Relaxed structures: CaHf0.75Ti0.25O3/NaTa0.75Nb0.25O3 on SrTiO3(001)

Each layer is strained to the substrate's lattice, and an alloy is one ordered cell. In a superlattice, the layers' middles were held while the interfaces relaxed.

A superlattice of the two layers (Ca11Hf8Na13Nb3O72Ta10Ti3), relaxed in r2SCAN:
120
Lattice="5.524 0 0 0 5.524 0 0.0501 0.1293 47.0814" pbc="T T T"
Ta 2.731 2.792 0.026
O 3.88 1.244 0.46
O 4.342 3.945 0.477
O 0.512 0.196 2.004
Ca 5.474 2.568 2.002
O 2.284 2.928 2.021
Ca 2.805 5.304 2.014
O 3.851 1.196 3.606
O 4.349 3.887 3.597
Hf 0.004 0.038 3.972
Ti 2.79 2.795 3.994
O 1.671 4.369 4.339
O 1.193 1.683 4.357
Ca 2.722 0.292 5.887
O 3.288 2.638 5.894
Ca 0.075 3.035 5.898
O 4.995 5.374 5.956
O 1.078 1.748 7.516
O 1.722 4.508 7.526
Hf 0.018 0.047 7.949
Hf 2.78 2.809 7.949
O 3.839 1.111 8.372
O 4.483 3.871 8.381
O 0.563 0.245 9.943
Ca 5.494 2.59 9.994
O 2.274 2.986 9.999
Ca 2.835 5.323 10.001
O 3.885 1.246 11.547
O 4.368 3.938 11.539
Hf 0.028 0.071 11.923
Ti 2.79 2.833 11.923
O 1.211 1.728 12.307
O 1.694 4.42 12.3
Ca 2.744 0.342 13.846
O 3.305 2.68 13.847
Ca 0.085 3.076 13.853
O 5.016 5.421 13.903
O 1.101 1.789 15.457
O 1.728 4.548 15.467
Hf 0.034 0.1 15.908
Hf 2.799 2.861 15.886
O 3.849 1.159 16.324
O 4.494 3.921 16.343
O 0.575 0.295 17.903
O 2.29 3.034 17.948
Ca 5.485 2.655 17.989
Ca 2.857 5.389 17.988
O 3.921 1.349 19.488
O 4.354 4.023 19.543
Ti 2.748 2.865 19.821
Hf 0.053 0.124 19.888
O 1.184 1.825 20.215
O 1.671 4.445 20.221
Na 2.779 0.292 21.775
Ca 0.09 3.112 21.793
O 3.254 2.769 21.872
O 5.133 5.526 21.913
O 1.194 1.708 23.473
O 1.593 4.414 23.475
Ta 2.843 2.902 23.749
Ta 0.032 0.161 23.814
O 3.967 1.27 24.112
O 4.419 4.018 24.063
O 0.451 0.2 25.737
O 2.433 2.971 25.731
Na 0.037 2.744 25.783
Na 2.837 5.472 25.791
O 4.013 1.336 27.4
O 4.386 4.102 27.4
Nb 2.798 2.806 27.656
Ta 0.069 5.573 27.686
O 1.23 1.715 27.938
O 1.631 4.481 27.95
Na 2.805 0.207 29.635
O 3.184 2.833 29.616
Na 0.058 2.966 29.631
O 5.196 5.601 29.618
O 1.255 1.685 31.287
O 1.608 4.447 31.287
Ta 0.05 0.13 31.56
Ta 2.812 2.892 31.56
O 4.017 1.336 31.833
O 4.37 4.098 31.833
O 0.431 0.196 33.5
Na 5.55 2.774 33.504
O 2.432 2.958 33.5
Na 2.836 5.534 33.504
O 4.013 1.33 35.168
O 4.376 4.094 35.168
Ta 0.05 0.13 35.44
Nb 2.812 2.892 35.44
O 1.248 1.69 35.713
O 1.612 4.453 35.713
Na 2.789 0.249 37.377
O 3.193 2.825 37.381
Na 0.075 3.01 37.377
O 5.194 5.587 37.381
O 1.604 4.437 39.047
O 1.26 1.677 39.052
Ta 0.045 0.154 39.323
Ta 2.817 2.917 39.322
O 4.02 1.334 39.589
O 4.366 4.095 39.588
Na 0.053 2.829 41.238
Na 2.813 5.598 41.245
O 0.43 0.165 41.255
O 2.439 2.937 41.267
O 3.999 1.299 42.925
O 4.401 4.046 42.921
Ta 5.561 0.211 43.207
Nb 2.841 2.976 43.206
O 1.253 1.672 43.486
O 1.631 4.437 43.473
Na 2.802 0.31 45.07
Na 0.072 3.069 45.059
O 5.158 5.524 45.094
O 3.212 2.802 45.178
O 1.137 1.93 46.862
O 1.811 4.626 46.872
Hf 0.066 0.15 47.073
